Relaxed structures: P63/mmc AuSn(0001) on I-42d AgGaTe2(101)

8 cells of AuSn(0001) on 3 of AgGaTe2(101), with [1-100] along [11-1]; the film is strained by +1.0% and −1.8% in the plane and +0.7% along its normal. The learned potential PET-MAD placed the film on the substrate, for up to three pairs of terminations. DFT then relaxed up to 6 Å on each side of the interface, with the rest of the substrate held and the rest of the film rigid, and the same atoms of each slab alone.

The interface (24 Ag, 40 Au, 24 Ga, 40 Sn and 48 Te atoms), relaxed in r2SCAN+rVV10:
176
Lattice="-3.1598 6.8112 0 -15.799 -6.8112 0 0 0 48" pbc="T T F"
Te -14.139 -5.548 6.562
Te -10.979 1.263 6.562
Te -4.66 1.263 6.562
Te -14.206 -1.323 7.502
Te -7.886 -1.323 7.502
Te -4.727 5.488 7.502
Ga -13.032 -3.6 7.772
Ga -9.872 3.211 7.772
Ga -3.552 3.211 7.772
Ga -15.827 -6.21 8.43
Ga -12.667 0.601 8.43
Ga -6.348 0.601 8.43
Te -10.935 -4.075 9.193
Te -7.775 2.736 9.193
Te -1.456 2.736 9.193
Ag -15.658 -1.855 9.809
Ag -9.338 -1.854 9.809
Ag -6.178 4.957 9.809
Te -17.527 0.058 10.569
Te -11.207 0.058 10.569
Te -4.888 0.058 10.569
Ag -12.67 -4.686 11.273
Ag -9.51 2.125 11.273
Ag -3.191 2.126 11.273
Te -14.219 -2.536 12.088
Te -7.9 -2.535 12.088
Te -4.74 4.276 12.088
Ga -12.639 -0.518 12.688
Ga -6.32 -0.518 12.688
Ga -3.16 6.293 12.688
Te -14.107 1.551 13.388
Te -7.788 1.551 13.388
Te -1.468 1.551 13.388
Ga -15.799 -3.191 14.088
Ga -9.479 -3.191 14.088
Ga -6.32 3.62 14.088
Te -17.379 -1.173 14.689
Te -11.059 -1.174 14.689
Te -4.74 -1.173 14.689
Ag -15.799 0.948 15.488
Ag -9.479 0.948 15.488
Ag -3.16 0.948 15.488
Te -14.331 -3.794 16.188
Te -11.171 3.017 16.188
Te -4.852 3.017 16.188
Ag -12.639 -1.725 16.887
Ag -6.32 -1.725 16.887
Ag -3.16 5.086 16.887
Te -14.219 0.396 17.686
Te -7.899 0.396 17.686
Te -1.58 0.396 17.686
Ga -15.799 -4.398 18.287
Ga -12.639 2.414 18.287
Ga -6.32 2.414 18.287
Te -17.267 -2.328 18.987
Te -10.947 -2.328 18.987
Te -7.788 4.483 18.987
Ga -15.799 -0.259 19.686
Ga -9.479 -0.259 19.686
Ga -3.16 -0.259 19.686
Te -14.219 -5.053 20.287
Te -11.059 1.758 20.287
Te -4.74 1.758 20.287
Ag -12.639 -2.932 21.086
Ag -9.479 3.88 21.086
Ag -3.16 3.879 21.086
Te -14.331 -0.863 21.786
Te -8.011 -0.863 21.786
Te -4.852 5.949 21.786
Ag -15.799 -5.604 22.486
Ag -12.639 1.207 22.486
Ag -6.32 1.207 22.486
Te -11.013 -3.472 23.227
Te -7.825 3.38 23.203
Te -1.582 3.357 23.31
Ga -15.79 -1.424 23.913
Ga -9.501 -1.419 23.891
Ga -6.306 5.426 23.916
Te -4.711 0.612 24.641
Te -17.356 0.58 24.661
Te -11.045 0.556 24.676
Ga -9.483 2.659 25.08
Ga -12.615 -4.182 25.183
Ga -3.252 2.729 25.25
Te -7.758 -2.072 25.821
Te -13.966 -1.977 25.771
Te -4.803 4.786 25.996
Ag -5.646 -0.414 27.089
Ag -18.792 0.003 27.107
Te -8.197 1.635 27.159
Te -14.387 1.734 27.22
Ag -11.918 -0.338 27.327
Te -1.927 2.067 27.411
Ag -15.905 -2.582 27.522
Ag -8.896 -3.677 27.794
Ag -6.974 4.319 27.751
Au -16.379 -0.073 28.598
Au -6.487 -2.521 28.744
Au -5.895 1.858 28.717
Au -11.559 -2.85 28.787
Au -3.486 0.244 28.882
Au -2.571 4.603 28.889
Au -14.817 -4.629 29.047
Au -10.197 1.236 28.975
Sn -11.928 -0.62 30.202
Sn -0.522 -0.03 30.227
Sn -15.705 -2.285 30.359
Sn -4.034 2.731 30.427
Sn -12.381 -5.017 30.515
Sn -4.511 -1.675 30.451
Sn -7.828 0.906 30.531
Sn -8.393 -3.317 30.553
Au -10.887 -2.898 31.666
Au -14.22 -0.384 31.654
Au -2.916 0.476 31.685
Au -6.478 3.031 31.729
Au -2.379 4.673 31.733
Au -14.868 -4.874 31.8
Au -6.878 -1.318 31.761
Au -10.411 1.232 31.766
Sn -13.311 -2.697 33.149
Sn -4.947 4.998 33.14
Sn -9.345 -1.003 33.154
Sn -16.768 -0.175 33.17
Sn -5.397 0.732 33.166
Sn -12.901 1.606 33.157
Sn -1.447 2.406 33.197
Sn -8.935 3.231 33.194
Au -14.736 -4.737 34.568
Au -10.786 -3.034 34.568
Au -6.837 -1.331 34.568
Au -14.341 -0.48 34.568
Au -2.887 0.372 34.568
Au -10.391 1.223 34.568
Au -6.442 2.926 34.568
Au -2.492 4.629 34.568
Sn -12.255 -5.04 35.974
Sn -8.306 -3.338 35.974
Sn -15.81 -2.486 35.974
Sn -4.356 -1.635 35.974
Sn -11.86 -0.783 35.974
Sn -0.406 0.068 35.974
Sn -7.911 0.919 35.974
Sn -3.961 2.622 35.974
Au -14.73 -4.734 37.384
Au -10.78 -3.031 37.384
Au -6.83 -1.328 37.384
Au -14.334 -0.477 37.384
Au -2.88 0.374 37.384
Au -10.385 1.226 37.384
Au -6.435 2.929 37.384
Au -2.485 4.631 37.384
Sn -13.265 -2.73 38.819
Sn -9.316 -1.028 38.819
Sn -16.82 -0.176 38.819
Sn -5.366 0.675 38.819
Sn -12.87 1.527 38.819
Sn -1.416 2.378 38.819
Sn -8.921 3.229 38.819
Sn -4.971 4.932 38.819
Au -14.747 -4.746 40.274
Au -10.797 -3.043 40.274
Au -6.848 -1.34 40.274
Au -14.352 -0.489 40.274
Au -2.898 0.363 40.274
Au -10.402 1.214 40.274
Au -6.452 2.917 40.274
Au -2.503 4.62 40.274
Sn -12.269 -5.049 41.484
Sn -8.319 -3.346 41.484
Sn -15.824 -2.495 41.484
Sn -4.369 -1.643 41.484
Sn -11.874 -0.792 41.484
Sn -0.42 0.06 41.484
Sn -7.924 0.911 41.484
Sn -3.974 2.614 41.484

The strained slab of P63/mmc AuSn(0001) alone (40 Au and 40 Sn atoms), relaxed in r2SCAN+rVV10:
80
Lattice="-3.1598 6.8112 0 -15.799 -6.8112 0 0 0 26.88" pbc="T T F"
Au -0.375 0.119 6.936
Au -11.95 -0.833 6.953
Sn -5.657 0.76 8.221
Sn -9.675 -1.163 8.335
Sn -12.973 1.25 8.327
Sn -1.428 2.165 8.329
Sn -9.027 3.356 8.26
Sn -17.098 -0.215 8.371
Sn -4.87 5.109 8.421
Sn -13.282 -2.579 8.504
Au -4.297 -1.453 9.124
Au -12.331 -5.036 9.218
Au -8.398 -3.403 9.206
Au -8.18 0.918 9.154
Au -3.974 2.65 9.172
Au -15.889 -2.501 9.284
Au -15.02 -5.059 10.173
Au -2.586 0.425 10.245
Au -10.783 0.853 10.159
Au -10.985 -2.787 10.257
Au -6.837 -1.32 10.304
Au -14.125 -0.493 10.257
Au -6.556 2.901 10.292
Au -2.681 4.957 10.254
Sn -5.373 0.688 11.735
Sn -9.013 3.195 11.742
Sn -13.338 -2.745 11.82
Sn -9.361 -1.009 11.755
Sn -16.845 -0.146 11.805
Sn -12.933 1.561 11.784
Sn -1.448 2.436 11.785
Sn -5.051 4.927 11.769
Au -14.781 -4.751 13.127
Au -10.831 -3.048 13.127
Au -6.881 -1.345 13.127
Au -14.386 -0.494 13.127
Au -2.931 0.358 13.127
Au -10.436 1.209 13.127
Au -6.486 2.912 13.127
Au -2.537 4.615 13.127
Sn -12.3 -5.054 14.533
Sn -8.35 -3.352 14.533
Sn -15.855 -2.5 14.533
Sn -4.401 -1.649 14.533
Sn -11.905 -0.797 14.533
Sn -0.451 0.054 14.533
Sn -7.955 0.905 14.533
Sn -4.005 2.608 14.533
Au -14.774 -4.748 15.944
Au -10.824 -3.045 15.944
Au -6.875 -1.342 15.944
Au -14.379 -0.491 15.944
Au -2.925 0.36 15.944
Au -10.429 1.212 15.944
Au -6.48 2.915 15.944
Au -2.53 4.617 15.944
Sn -13.31 -2.744 17.379
Sn -9.36 -1.042 17.379
Sn -16.865 -0.19 17.379
Sn -5.41 0.661 17.379
Sn -12.915 1.512 17.379
Sn -1.461 2.364 17.379
Sn -8.965 3.215 17.379
Sn -5.015 4.918 17.379
Au -14.792 -4.76 18.834
Au -10.842 -3.057 18.834
Au -6.892 -1.354 18.834
Au -14.397 -0.503 18.834
Au -2.942 0.349 18.834
Au -10.447 1.2 18.834
Au -6.497 2.903 18.834
Au -2.547 4.606 18.834
Sn -12.313 -5.063 20.043
Sn -8.364 -3.36 20.043
Sn -15.868 -2.509 20.043
Sn -4.414 -1.657 20.043
Sn -11.918 -0.806 20.043
Sn -0.464 0.046 20.043
Sn -7.969 0.897 20.043
Sn -4.019 2.6 20.043

The interface (24 Ag, 40 Au, 24 Ga, 40 Sn and 48 Te atoms), relaxed in r2SCAN+rVV10:
176
Lattice="-3.1598 6.8112 0 -15.799 -6.8112 0 0 0 50.4" pbc="T T F"
Te -11.688 -2.787 7.632
Te -8.528 4.024 7.632
Te -2.209 4.024 7.632
Ag -15.964 -4.25 8.356
Ag -12.804 2.561 8.356
Ag -6.484 2.561 8.356
Ag -16.153 -1.406 9.062
Ag -9.834 -1.406 9.062
Ag -3.514 -1.406 9.062
Te -14.064 -5.615 9.544
Te -10.905 1.196 9.544
Te -4.585 1.196 9.544
Ga -12.554 -3.451 9.993
Ga -9.394 3.36 9.993
Ga -3.075 3.361 9.993
Te -14.069 -1.418 10.808
Te -7.75 -1.418 10.808
Te -4.59 5.393 10.808
Ga -15.785 -6.113 11.486
Ga -12.625 0.698 11.486
Ga -6.306 0.698 11.486
Te -11.052 -4.105 12.074
Te -7.892 2.707 12.074
Te -1.572 2.707 12.074
Ag -15.799 -1.984 12.891
Ag -9.479 -1.984 12.891
Ag -6.32 4.827 12.891
Te -17.491 0.085 13.59
Te -11.171 0.085 13.59
Te -4.852 0.085 13.59
Ag -12.639 -4.657 14.29
Ag -9.479 2.155 14.29
Ag -3.16 2.155 14.29
Te -14.219 -2.536 15.089
Te -7.9 -2.535 15.089
Te -4.74 4.276 15.089
Ga -12.639 -0.518 15.69
Ga -6.32 -0.518 15.69
Ga -3.16 6.293 15.69
Te -14.107 1.551 16.39
Te -7.788 1.551 16.39
Te -1.468 1.551 16.39
Ga -15.799 -3.191 17.089
Ga -9.479 -3.191 17.089
Ga -6.32 3.62 17.089
Te -17.379 -1.173 17.69
Te -11.059 -1.174 17.69
Te -4.74 -1.173 17.69
Ag -15.799 0.948 18.489
Ag -9.479 0.948 18.489
Ag -3.16 0.948 18.489
Te -14.331 -3.794 19.189
Te -11.171 3.017 19.189
Te -4.852 3.017 19.189
Ag -12.639 -1.725 19.889
Ag -6.32 -1.725 19.889
Ag -3.16 5.086 19.889
Te -14.219 0.396 20.688
Te -7.899 0.396 20.688
Te -1.58 0.396 20.688
Ga -15.799 -4.398 21.288
Ga -12.639 2.414 21.288
Ga -6.32 2.414 21.288
Te -17.267 -2.328 21.988
Te -10.947 -2.328 21.988
Te -7.788 4.483 21.988
Ga -15.799 -0.259 22.688
Ga -9.479 -0.259 22.688
Ga -3.16 -0.259 22.688
Te -14.219 -5.053 23.288
Te -11.059 1.758 23.288
Te -4.74 1.758 23.288
Ag -12.724 -2.905 23.972
Ag -9.549 3.934 24.052
Ag -3.099 3.867 24.207
Te -14.289 -0.83 24.727
Te -7.987 -0.757 24.803
Te -4.924 5.941 24.819
Ag -15.871 -5.562 25.513
Ag -12.584 1.192 25.525
Ag -6.335 1.341 25.528
Te -11.035 -3.455 26.045
Te -8.012 3.395 26.295
Te -1.567 3.337 26.538
Ga -15.702 -1.48 26.826
Ga -9.491 -1.523 26.809
Ga -3.43 -1.297 26.9
Te -16.975 0.758 27.464
Te -4.501 0.977 27.53
Te -11.034 0.44 27.654
Ga -12.164 -4.118 28.328
Ga -9.446 2.523 28.327
Te -4.476 5.295 28.479
Te -14.037 -2.116 28.837
Te -8.228 -2.514 28.896
Ga -2.186 2.714 29.196
Au -6.083 0.658 29.633
Au -13.373 2.384 29.852
Au -17.503 0.14 30.039
Au -12.235 -0.249 30.103
Au -4.561 3.311 30.243
Au -1.363 0.462 30.303
Au -16.393 -2.422 30.375
Au -8.531 1.708 30.415
Sn -14.914 0.449 31.37
Sn -11.258 -2.44 31.543
Sn -3.787 0.884 31.475
Sn -15.148 -4.503 31.608
Sn -7.406 -0.636 31.645
Sn -11.025 1.897 31.567
Sn -6.98 3.56 31.729
Sn -2.833 5.246 31.898
Au -8.857 -2.662 32.911
Au -12.487 -0.13 32.936
Au -12.731 -4.306 32.982
Au -4.997 -1.091 32.958
Au -4.442 3.191 33.042
Au -16.122 -1.812 33.092
Au -1.08 0.699 33.076
Au -8.502 1.527 33.152
Sn -9.98 -0.522 34.441
Sn -5.963 1.202 34.441
Sn -13.469 2.098 34.449
Sn -5.649 5.455 34.445
Sn -13.775 -2.155 34.463
Sn -17.406 0.41 34.462
Sn -2.016 2.93 34.481
Sn -9.584 3.8 34.492
Au -12.813 -4.405 35.868
Au -8.864 -2.703 35.868
Au -16.368 -1.851 35.868
Au -4.914 -1 35.868
Au -12.418 -0.148 35.868
Au -0.964 0.703 35.868
Au -8.469 1.554 35.868
Au -4.519 3.257 35.868
Sn -15.294 -4.102 37.274
Sn -11.344 -2.399 37.274
Sn -7.394 -0.696 37.274
Sn -14.899 0.156 37.274
Sn -3.445 1.007 37.274
Sn -10.949 1.858 37.274
Sn -7 3.561 37.274
Sn -3.05 5.264 37.274
Au -12.82 -4.408 38.685
Au -8.87 -2.705 38.685
Au -16.375 -1.854 38.685
Au -4.92 -1.002 38.685
Au -12.425 -0.151 38.685
Au -0.971 0.7 38.685
Au -8.475 1.552 38.685
Au -4.526 3.255 38.685
Sn -13.889 -2.155 40.12
Sn -9.94 -0.452 40.12
Sn -17.444 0.4 40.12
Sn -5.99 1.251 40.12
Sn -13.494 2.103 40.12
Sn -2.04 2.954 40.12
Sn -9.544 3.805 40.12
Sn -5.595 5.508 40.12
Au -12.802 -4.396 41.574
Au -8.853 -2.693 41.574
Au -16.357 -1.842 41.574
Au -4.903 -0.991 41.574
Au -12.407 -0.139 41.574
Au -0.953 0.712 41.574
Au -8.458 1.564 41.574
Au -4.508 3.267 41.574
Sn -15.281 -4.093 42.784
Sn -11.331 -2.39 42.784
Sn -7.381 -0.687 42.784
Sn -14.886 0.164 42.784
Sn -3.431 1.015 42.784
Sn -10.936 1.867 42.784
Sn -6.986 3.57 42.784
Sn -3.036 5.272 42.784

The interface (24 Ag, 40 Au, 24 Ga, 40 Sn and 48 Te atoms), relaxed in r2SCAN+rVV10:
176
Lattice="-3.1598 6.8112 0 -15.799 -6.8112 0 0 0 50.4" pbc="T T F"
Te -14.139 -5.548 7.534
Te -10.979 1.263 7.534
Te -4.66 1.263 7.534
Te -14.206 -1.323 8.475
Te -7.886 -1.323 8.475
Te -4.727 5.488 8.475
Ga -13.032 -3.6 8.744
Ga -9.872 3.211 8.744
Ga -3.552 3.211 8.744
Ga -15.827 -6.21 9.402
Ga -12.667 0.601 9.402
Ga -6.348 0.601 9.402
Te -10.935 -4.075 10.166
Te -7.775 2.736 10.166
Te -1.456 2.736 10.166
Ag -15.658 -1.855 10.782
Ag -9.338 -1.854 10.782
Ag -6.178 4.957 10.782
Te -17.527 0.058 11.542
Te -11.207 0.058 11.542
Te -4.888 0.058 11.542
Ag -12.67 -4.686 12.246
Ag -9.51 2.125 12.246
Ag -3.191 2.126 12.246
Te -14.219 -2.536 13.06
Te -7.9 -2.535 13.06
Te -4.74 4.276 13.06
Ga -12.639 -0.518 13.661
Ga -6.32 -0.518 13.661
Ga -3.16 6.293 13.661
Te -14.107 1.551 14.361
Te -7.788 1.551 14.361
Te -1.468 1.551 14.361
Ga -15.799 -3.191 15.06
Ga -9.479 -3.191 15.06
Ga -6.32 3.62 15.06
Te -17.379 -1.173 15.661
Te -11.059 -1.174 15.661
Te -4.74 -1.173 15.661
Ag -15.799 0.948 16.46
Ag -9.479 0.948 16.46
Ag -3.16 0.948 16.46
Te -14.331 -3.794 17.16
Te -11.171 3.017 17.16
Te -4.852 3.017 17.16
Ag -12.639 -1.725 17.86
Ag -6.32 -1.725 17.86
Ag -3.16 5.086 17.86
Te -14.219 0.396 18.658
Te -7.899 0.396 18.658
Te -1.58 0.396 18.658
Ga -15.799 -4.398 19.259
Ga -12.639 2.414 19.259
Ga -6.32 2.414 19.259
Te -17.267 -2.328 19.959
Te -10.947 -2.328 19.959
Te -7.788 4.483 19.959
Ga -15.799 -0.259 20.659
Ga -9.479 -0.259 20.659
Ga -3.16 -0.259 20.659
Te -14.219 -5.053 21.259
Te -11.059 1.758 21.259
Te -4.74 1.758 21.259
Ag -12.639 -2.932 22.058
Ag -9.479 3.88 22.058
Ag -3.16 3.879 22.058
Te -14.331 -0.863 22.758
Te -8.011 -0.863 22.758
Te -4.852 5.949 22.758
Ag -15.799 -5.604 23.458
Ag -12.639 1.207 23.458
Ag -6.32 1.207 23.458
Te -7.796 3.402 24.139
Te -11.043 -3.479 24.156
Te -1.59 3.364 24.254
Ga -9.555 -1.428 24.819
Ga -15.792 -1.438 24.873
Ga -6.245 5.399 24.949
Te -4.676 0.602 25.607
Te -17.326 0.557 25.664
Te -11.039 0.573 25.68
Ga -9.483 2.706 25.986
Ga -12.661 -4.12 26.098
Ga -3.207 2.7 26.264
Te -7.845 -2.076 26.708
Te -14.066 -2.005 26.828
Te -4.742 4.74 27.035
Ag -6.046 -0.103 27.913
Te -1.452 1.801 27.948
Te -8.034 2.092 28.068
Ag -18.073 -0.553 28.183
Te -14.396 1.937 28.16
Ag -12.076 0.093 28.394
Ag -15.978 -2.62 28.75
Ag -8.737 -3.662 28.762
Ag -7.175 4.888 28.8
Sn -10.123 1.229 30.15
Sn -14.596 -5.068 30.225
Sn -14.546 -0.575 30.241
Sn -2.795 0.351 30.154
Sn -6.607 -1.338 30.333
Sn -2.428 4.568 30.403
Sn -6.25 2.649 30.512
Sn -10.873 -3.199 30.624
Au -11.951 -0.773 31.235
Au -8.148 -3.38 31.494
Au -15.714 -2.8 31.606
Au -0.475 -0.055 31.596
Au -3.756 2.461 31.586
Au -12.282 -5.265 31.743
Au -7.896 0.734 31.664
Au -7.406 4.92 31.654
Sn -9.378 -1.258 33.04
Sn -16.915 -0.477 33.002
Sn -5.381 0.385 33.03
Sn -12.873 1.252 33.007
Sn -13.318 -2.962 33.054
Sn -1.4 2.102 33.133
Sn -8.969 2.957 33.084
Sn -4.969 4.66 33.103
Au -8.311 -3.542 34.391
Au -11.821 -0.998 34.359
Au -3.94 2.413 34.433
Au -12.217 -5.246 34.493
Au -15.792 -2.637 34.453
Au -4.321 -1.819 34.46
Au -7.873 0.692 34.48
Au -3.525 6.648 34.474
Sn -14.688 -4.93 35.854
Sn -10.738 -3.227 35.854
Sn -6.788 -1.524 35.854
Sn -14.293 -0.673 35.854
Sn -2.838 0.178 35.854
Sn -10.343 1.03 35.854
Sn -6.393 2.733 35.854
Sn -2.443 4.435 35.854
Au -12.208 -5.234 37.26
Au -8.258 -3.531 37.26
Au -15.763 -2.679 37.26
Au -4.308 -1.828 37.26
Au -11.813 -0.977 37.26
Au -0.359 -0.125 37.26
Au -7.863 0.726 37.26
Au -3.913 2.429 37.26
Sn -13.279 -2.982 38.702
Sn -9.329 -1.279 38.702
Sn -16.834 -0.428 38.702
Sn -5.38 0.424 38.702
Sn -12.884 1.275 38.702
Sn -1.43 2.126 38.702
Sn -8.934 2.978 38.702
Sn -4.985 4.681 38.702
Au -12.196 -5.223 40.07
Au -8.246 -3.521 40.07
Au -15.751 -2.669 40.07
Au -4.296 -1.818 40.07
Au -11.801 -0.966 40.07
Au -0.347 -0.115 40.07
Au -7.851 0.736 40.07
Au -3.901 2.439 40.07
Sn -14.691 -4.938 41.71
Sn -10.741 -3.235 41.71
Sn -6.792 -1.532 41.71
Sn -14.296 -0.681 41.71
Sn -2.842 0.171 41.71
Sn -10.346 1.022 41.71
Sn -6.397 2.725 41.71
Sn -2.447 4.428 41.71
Au -12.22 -5.248 42.893
Au -8.27 -3.545 42.893
Au -15.774 -2.694 42.893
Au -4.32 -1.843 42.893
Au -11.825 -0.991 42.893
Au -0.37 -0.14 42.893
Au -7.875 0.712 42.893
Au -3.925 2.414 42.893

The strained slab of P63/mmc AuSn(0001) alone (40 Au and 40 Sn atoms), relaxed in r2SCAN+rVV10:
80
Lattice="-3.1598 6.8112 0 -15.799 -6.8112 0 0 0 25.6" pbc="T T F"
Sn -14.7 -4.984 6.485
Sn -10.751 -3.281 6.485
Sn -6.801 -1.579 6.485
Sn -14.305 -0.727 6.485
Sn -2.851 0.124 6.485
Sn -10.356 0.976 6.485
Sn -6.406 2.678 6.485
Sn -2.456 4.381 6.485
Au -12.237 -5.27 7.771
Au -8.287 -3.567 7.771
Au -15.792 -2.716 7.771
Au -4.337 -1.865 7.771
Au -11.842 -1.013 7.771
Au -0.388 -0.162 7.771
Au -7.892 0.69 7.771
Au -3.942 2.392 7.771
Sn -13.322 -3.019 9.172
Sn -9.372 -1.317 9.172
Sn -16.876 -0.465 9.172
Sn -5.422 0.386 9.172
Sn -12.927 1.238 9.172
Sn -1.472 2.089 9.172
Sn -8.977 2.94 9.172
Sn -5.027 4.643 9.172
Au -12.244 -5.265 10.639
Au -8.294 -3.562 10.639
Au -15.799 -2.71 10.639
Au -4.345 -1.859 10.639
Au -11.849 -1.008 10.639
Au -0.395 -0.156 10.639
Au -7.9 0.695 10.639
Au -3.95 2.398 10.639
Sn -14.712 -4.957 12.036
Sn -10.763 -3.254 12.036
Sn -6.813 -1.551 12.036
Sn -14.317 -0.7 12.036
Sn -2.863 0.152 12.036
Sn -10.367 1.003 12.036
Sn -6.418 2.706 12.036
Sn -2.468 4.409 12.036
Au -12.232 -5.26 13.442
Au -8.283 -3.558 13.442
Au -15.787 -2.706 13.442
Au -4.333 -1.855 13.442
Au -11.837 -1.003 13.442
Au -0.383 -0.152 13.442
Au -7.888 0.7 13.442
Au -3.938 2.402 13.442
Sn -13.304 -3.009 14.884
Sn -9.354 -1.306 14.884
Sn -16.858 -0.455 14.884
Sn -5.404 0.397 14.884
Sn -12.909 1.248 14.884
Sn -1.455 2.099 14.884
Sn -8.959 2.951 14.884
Sn -5.009 4.654 14.884
Au -12.22 -5.25 16.252
Au -8.271 -3.548 16.252
Au -15.775 -2.696 16.252
Au -4.321 -1.845 16.252
Au -11.825 -0.993 16.252
Au -0.371 -0.142 16.252
Au -7.876 0.709 16.252
Au -3.926 2.412 16.252
Sn -14.716 -4.965 17.892
Sn -10.766 -3.262 17.892
Sn -6.816 -1.559 17.892
Sn -14.321 -0.707 17.892
Sn -2.866 0.144 17.892
Sn -10.371 0.995 17.892
Sn -6.421 2.698 17.892
Sn -2.472 4.401 17.892
Au -12.244 -5.275 19.075
Au -8.294 -3.572 19.075
Au -15.799 -2.721 19.075
Au -4.345 -1.869 19.075
Au -11.849 -1.018 19.075
Au -0.395 -0.167 19.075
Au -7.899 0.685 19.075
Au -3.95 2.387 19.075
